Relaxed surfaces of AsBaCs (F-43m)

Miller indices refer to the conventional cell with roughly a = 8.0 Å. A slab's termination, or an adsorbate's site, needn't be the most stable one. Unless it was free, the lattice is the bulk crystal's, which may come from another functional.

A (111) slab (3 As, 3 Ba and 3 Cs atoms), relaxed in r2SCAN with the first 3 atoms held:
9
Lattice="5.7477 0 0 -2.8738 4.9776 0 0 0 28.1124" pbc="T T F"
Ba 0 0 12.883
As 0 3.318 14.056
Cs 2.874 1.659 15.229
Ba 2.874 1.659 8.373
As 0 0 9.158
Cs 0 3.318 10.542
Ba 0 3.318 17.74
As 2.874 1.659 18.748
Cs 0 0 20.531

A (110) slab (5 As, 5 Ba and 5 Cs atoms), relaxed in r2SCAN:
15
Lattice="5.7477 0 0 0 8.1285 0 0 0 27.8754" pbc="T T F"
Cs 2.874 5.911 7.505
As 0 0.025 8.473
Ba 2.874 1.575 8.789
As 2.874 4.217 10.896
Ba 0 6.187 10.998
Cs 0 2.314 11.19
As 0 0.135 13.938
Ba 2.874 2.059 13.938
Cs 2.874 6.144 13.938
Cs 0 2.314 16.686
Ba 0 6.187 16.877
As 2.874 4.217 16.98
Ba 2.874 1.575 19.086
As 0 0.025 19.402
Cs 2.874 5.911 20.371

A (331) slab (8 As, 8 Ba and 8 Cs atoms), relaxed in r2SCAN with the first 10 atoms held:
24
Lattice="5.7477 0 0 2.8738 12.5268 0 0 0 30.366" pbc="T T F"
As 5.748 9.23 12.386
Cs 2.874 7.252 12.852
Ba 2.874 3.297 13.784
As 5.748 1.319 14.251
Cs 5.748 11.868 14.717
Ba 5.748 7.912 15.649
As 2.874 5.934 16.115
Cs 5.748 3.956 16.582
Ba 0 0 17.514
As 5.748 10.549 17.98
Cs 5.748 10.329 8.581
Ba 2.874 1.81 8.71
As 5.748 0.106 8.946
As 2.874 4.69 10.451
Ba 5.748 6.401 10.518
Cs 5.748 2.765 11.126
Ba 2.874 11.213 11.937
Cs 2.874 8.645 18.351
Ba 2.874 4.263 19.297
As 5.748 2.425 19.745
Ba 5.748 8.137 20.732
Cs 2.874 0.362 20.887
As 2.874 6.741 21.365
Cs 5.748 4.568 22.723

A (211) slab (18 As, 18 Ba and 18 Cs atoms), relaxed in r2SCAN with the first 24 atoms held:
54
Lattice="11.4954 0 0 0 14.0789 0 0 0 31.3129" pbc="T T F"
Ba 0 1.173 13.168
Ba 5.748 1.173 13.168
As 0 4.693 13.168
As 5.748 4.693 13.168
Cs 0 8.213 13.168
Cs 5.748 8.213 13.168
As 2.874 0 14.827
As 8.622 0 14.827
Cs 2.874 3.52 14.827
Cs 8.622 3.52 14.827
Ba 2.874 10.559 14.827
Ba 8.622 10.559 14.827
Ba 0 5.866 16.486
Ba 5.748 5.866 16.486
As 0 9.386 16.486
As 5.748 9.386 16.486
Cs 0 12.906 16.486
Cs 5.748 12.906 16.486
Ba 2.874 1.173 18.145
Ba 8.622 1.173 18.145
As 2.874 4.693 18.145
As 8.622 4.693 18.145
Cs 2.874 8.213 18.145
Cs 8.622 8.213 18.145
Cs 8.619 7.422 7.742
Ba 8.622 1.063 8.707
As 8.62 4.205 8.788
Cs 0.456 3.399 9.393
Cs 5.29 3.398 9.395
As 5.986 13.989 10.14
As 11.257 13.991 10.143
Ba 5.761 10.782 10.234
Ba 11.483 10.783 10.233
As 8.622 9.192 11.135
Cs 2.874 13.161 11.241
As 2.873 9.458 11.545
Ba 8.624 5.663 11.556
Cs 8.621 12.646 11.768
Ba 2.871 6.11 12.069
Cs 5.748 3.49 19.458
As 0.004 14.069 19.758
Ba 0.001 10.471 19.932
Ba 5.75 10.68 19.888
As 5.747 0.091 20.167
Cs -0.001 3.469 20.31
Ba 3.264 6.318 21.232
Ba 8.238 6.32 21.23
As 3.018 9.496 21.348
As 8.483 9.499 21.35
Cs 2.644 12.939 22.08
Cs 8.855 12.94 22.079
Ba 5.755 2.011 22.737
As 5.752 5.037 22.709
Cs 5.751 8.666 23.818
